Relaxed structures: AcF2I

A uniaxial stress strained AcF2I along [1-100]. Positive strain is tensile. Indices refer to the conventional cell of the ordered crystal (P-3m1). The atoms and the rest of the lattice relaxed, so that the only stress is the imposed one.

AcF2I (P-3m1), relaxed in r2SCAN+D3(BJ) (our DFT code):
{"group": "P-3m1", "cell": {"a": 4.352, "c": 11.792}, "sites": [["Ac", "2d", "1/3", "2/3", 0.1543], ["F", "2c", 0, 0, 0.1363], ["F", "2d", "1/3", "2/3", 0.9415], ["I", "2d", "1/3", "2/3", 0.6482]]}

AcF2I (P-3m1), relaxed in rVV10 (our DFT code):
{"group": "P-3m1", "cell": {"a": 4.386, "c": 11.713}, "sites": [["Ac", "2d", "1/3", "2/3", 0.1565], ["F", "2c", 0, 0, 0.1387], ["F", "2d", "1/3", "2/3", 0.9405], ["I", "2d", "1/3", "2/3", 0.6424]]}

AcF2I (P-3m1), relaxed in optB86b-vdW (VASP):
{"group": "P-3m1", "cell": {"a": 4.348, "c": 11.675}, "sites": [["Ac", "2d", "1/3", "2/3", 0.156], ["F", "2c", 0, 0, 0.138], ["F", "2d", "1/3", "2/3", 0.9408], ["I", "2d", "1/3", "2/3", 0.6449]]}

AcF2I (P-3m1), relaxed in r2SCAN+rVV10 (our DFT code):
{"group": "P-3m1", "cell": {"a": 4.343, "c": 11.734}, "sites": [["Ac", "2d", "1/3", "2/3", 0.1545], ["F", "2c", 0, 0, 0.1358], ["F", "2d", "1/3", "2/3", 0.9411], ["I", "2d", "1/3", "2/3", 0.6469]]}

AcF2I (P-3m1), relaxed in HSE06+D3(BJ) (our DFT code):
{"group": "P-3m1", "cell": {"a": 4.321, "c": 11.507}, "sites": [["Ac", "2d", "1/3", "2/3", 0.1578], ["F", "2c", 0, 0, 0.1408], ["F", "2d", "1/3", "2/3", 0.9406], ["I", "2d", "1/3", "2/3", 0.6416]]}

AcF2I (P-3m1), -0.8% uniaxial strain along [1-100], relaxed in r2SCAN+D3(BJ) (our DFT code):
{"group": "C2/m", "cell": {"a": 7.477, "b": 4.367, "c": 11.803, "beta": 90.06}, "sites": [["Ac", "4i", 0.1654, 0.5, 0.1543], ["F", "4i", 0.0005, 0, 0.8637], ["F", "4i", 0.1665, 0.5, 0.9415], ["I", "4i", 0.1681, 0.5, 0.648]]}

AcF2I (P-3m1), -0.8% uniaxial strain along [1-100], relaxed in rVV10 (our DFT code):
{"group": "C2/m", "cell": {"a": 7.536, "b": 4.402, "c": 11.726, "beta": 90.05}, "sites": [["Ac", "4i", 0.1654, 0.5, 0.1566], ["F", "4i", 0.0005, 0, 0.8613], ["F", "4i", 0.1665, 0.5, 0.9405], ["I", "4i", 0.1682, 0.5, 0.6423]]}

AcF2I (P-3m1), -0.8% uniaxial strain along [1-100], relaxed in r2SCAN+rVV10 (our DFT code):
{"group": "C2/m", "cell": {"a": 7.463, "b": 4.359, "c": 11.749, "beta": 90.01}, "sites": [["Ac", "4i", 0.1653, 0.5, 0.1546], ["F", "4i", 0.0006, 0, 0.8642], ["F", "4i", 0.1666, 0.5, 0.9411], ["I", "4i", 0.1685, 0.5, 0.6468]]}

AcF2I (P-3m1), -0.8% uniaxial strain along [1-100], relaxed in HSE06+D3(BJ) (our DFT code):
{"group": "C2/m", "cell": {"a": 7.424, "b": 4.337, "c": 11.52, "beta": 90.02}, "sites": [["Ac", "4i", 0.165, 0.5, 0.1578], ["F", "4i", 0.0008, 0, 0.8592], ["F", "4i", 0.1665, 0.5, 0.9406], ["I", "4i", 0.1686, 0.5, 0.6415]]}

AcF2I (P-3m1), -1.6% uniaxial strain along [1-100], relaxed in r2SCAN+D3(BJ) (our DFT code):
{"group": "C2/m", "cell": {"a": 7.417, "b": 4.383, "c": 11.816, "beta": 90.06}, "sites": [["Ac", "4i", 0.164, 0.5, 0.1544], ["F", "4i", 0.0011, 0, 0.8638], ["F", "4i", 0.1665, 0.5, 0.9415], ["I", "4i", 0.17, 0.5, 0.6479]]}

AcF2I (P-3m1), -1.6% uniaxial strain along [1-100], relaxed in rVV10 (our DFT code):
{"group": "C2/m", "cell": {"a": 7.475, "b": 4.418, "c": 11.743, "beta": 90.05}, "sites": [["Ac", "4i", 0.164, 0.5, 0.1566], ["F", "4i", 0.001, 0, 0.8614], ["F", "4i", 0.1666, 0.5, 0.9405], ["I", "4i", 0.1701, 0.5, 0.6423]]}

AcF2I (P-3m1), -1.6% uniaxial strain along [1-100], relaxed in r2SCAN+rVV10 (our DFT code):
{"group": "C2/m", "cell": {"a": 7.403, "b": 4.374, "c": 11.762, "beta": 90.05}, "sites": [["Ac", "4i", 0.164, 0.5, 0.1546], ["F", "4i", 0.0011, 0, 0.8643], ["F", "4i", 0.1665, 0.5, 0.9411], ["I", "4i", 0.1702, 0.5, 0.6467]]}

AcF2I (P-3m1), -1.6% uniaxial strain along [1-100], relaxed in HSE06+D3(BJ) (our DFT code):
{"group": "C2/m", "cell": {"a": 7.364, "b": 4.353, "c": 11.531, "beta": 90.05}, "sites": [["Ac", "4i", 0.1635, 0.5, 0.1579], ["F", "4i", 0.0014, 0, 0.8593], ["F", "4i", 0.1665, 0.5, 0.9406], ["I", "4i", 0.1705, 0.5, 0.6413]]}

AcF2I (P-3m1), -2.4% uniaxial strain along [1-100], relaxed in r2SCAN+D3(BJ) (our DFT code):
{"group": "C2/m", "cell": {"a": 7.357, "b": 4.399, "c": 11.831, "beta": 90.08}, "sites": [["Ac", "4i", 0.1627, 0.5, 0.1545], ["F", "4i", 0.0016, 0, 0.8638], ["F", "4i", 0.1665, 0.5, 0.9415], ["I", "4i", 0.1718, 0.5, 0.6477]]}

AcF2I (P-3m1), -2.4% uniaxial strain along [1-100], relaxed in rVV10 (our DFT code):
{"group": "C2/m", "cell": {"a": 7.414, "b": 4.434, "c": 11.758, "beta": 90.07}, "sites": [["Ac", "4i", 0.1627, 0.5, 0.1567], ["F", "4i", 0.0015, 0, 0.8614], ["F", "4i", 0.1667, 0.5, 0.9406], ["I", "4i", 0.1718, 0.5, 0.6421]]}

AcF2I (P-3m1), -2.4% uniaxial strain along [1-100], relaxed in optB86b-vdW (VASP):
{"group": "C2/m", "cell": {"a": 7.351, "b": 4.396, "c": 11.718, "beta": 90.03}, "sites": [["Ac", "4i", 0.1623, 0.5, 0.1561], ["F", "4i", 0.0019, 0, 0.8621], ["F", "4i", 0.1668, 0.5, 0.941], ["I", "4i", 0.1726, 0.5, 0.6447]]}

AcF2I (P-3m1), -2.4% uniaxial strain along [1-100], relaxed in r2SCAN+rVV10 (our DFT code):
{"group": "C2/m", "cell": {"a": 7.342, "b": 4.39, "c": 11.776, "beta": 90.05}, "sites": [["Ac", "4i", 0.1627, 0.5, 0.1547], ["F", "4i", 0.0016, 0, 0.8643], ["F", "4i", 0.1667, 0.5, 0.9412], ["I", "4i", 0.1721, 0.5, 0.6466]]}

AcF2I (P-3m1), -2.4% uniaxial strain along [1-100], relaxed in HSE06+D3(BJ) (our DFT code):
{"group": "C2/m", "cell": {"a": 7.304, "b": 4.369, "c": 11.546, "beta": 90.03}, "sites": [["Ac", "4i", 0.162, 0.5, 0.158], ["F", "4i", 0.0021, 0, 0.8593], ["F", "4i", 0.1666, 0.5, 0.9407], ["I", "4i", 0.1728, 0.5, 0.6412]]}

AcF2I (P-3m1), -2.4% uniaxial strain along [1-100], other dimensions held, relaxed in r2SCAN+D3(BJ) (our DFT code):
{"group": "C2/m", "cell": {"a": 7.357, "b": 4.352, "c": 11.79, "beta": 90.0}, "sites": [["Ac", "4i", 0.1637, 0.5, 0.8448], ["F", "4i", 0.0012, 0, 0.1366], ["F", "4i", 0.1667, 0.5, 0.0589], ["I", "4i", 0.1707, 0.5, 0.3541]]}

AcF2I (P-3m1), -2.4% uniaxial strain along [1-100], other dimensions held, relaxed in rVV10 (our DFT code):
{"group": "C2/m", "cell": {"a": 7.414, "b": 4.386, "c": 11.713, "beta": 90.0}, "sites": [["Ac", "4i", 0.1637, 0.5, 0.8426], ["F", "4i", 0.0011, 0, 0.139], ["F", "4i", 0.1668, 0.5, 0.0598], ["I", "4i", 0.1707, 0.5, 0.3596]]}

AcF2I (P-3m1), -2.4% uniaxial strain along [1-100], other dimensions held, relaxed in r2SCAN+rVV10 (our DFT code):
{"group": "C2/m", "cell": {"a": 7.342, "b": 4.343, "c": 11.736, "beta": 90.0}, "sites": [["Ac", "4i", 0.1638, 0.5, 0.8445], ["F", "4i", 0.0011, 0, 0.1361], ["F", "4i", 0.1667, 0.5, 0.0592], ["I", "4i", 0.1707, 0.5, 0.3552]]}

AcF2I (P-3m1), -2.4% uniaxial strain along [1-100], other dimensions held, relaxed in HSE06+D3(BJ) (our DFT code):
{"group": "C2/m", "cell": {"a": 7.304, "b": 4.321, "c": 11.507, "beta": 90.0}, "sites": [["Ac", "4i", 0.1634, 0.5, 0.8413], ["F", "4i", 0.0014, 0, 0.1411], ["F", "4i", 0.1667, 0.5, 0.0598], ["I", "4i", 0.171, 0.5, 0.3605]]}
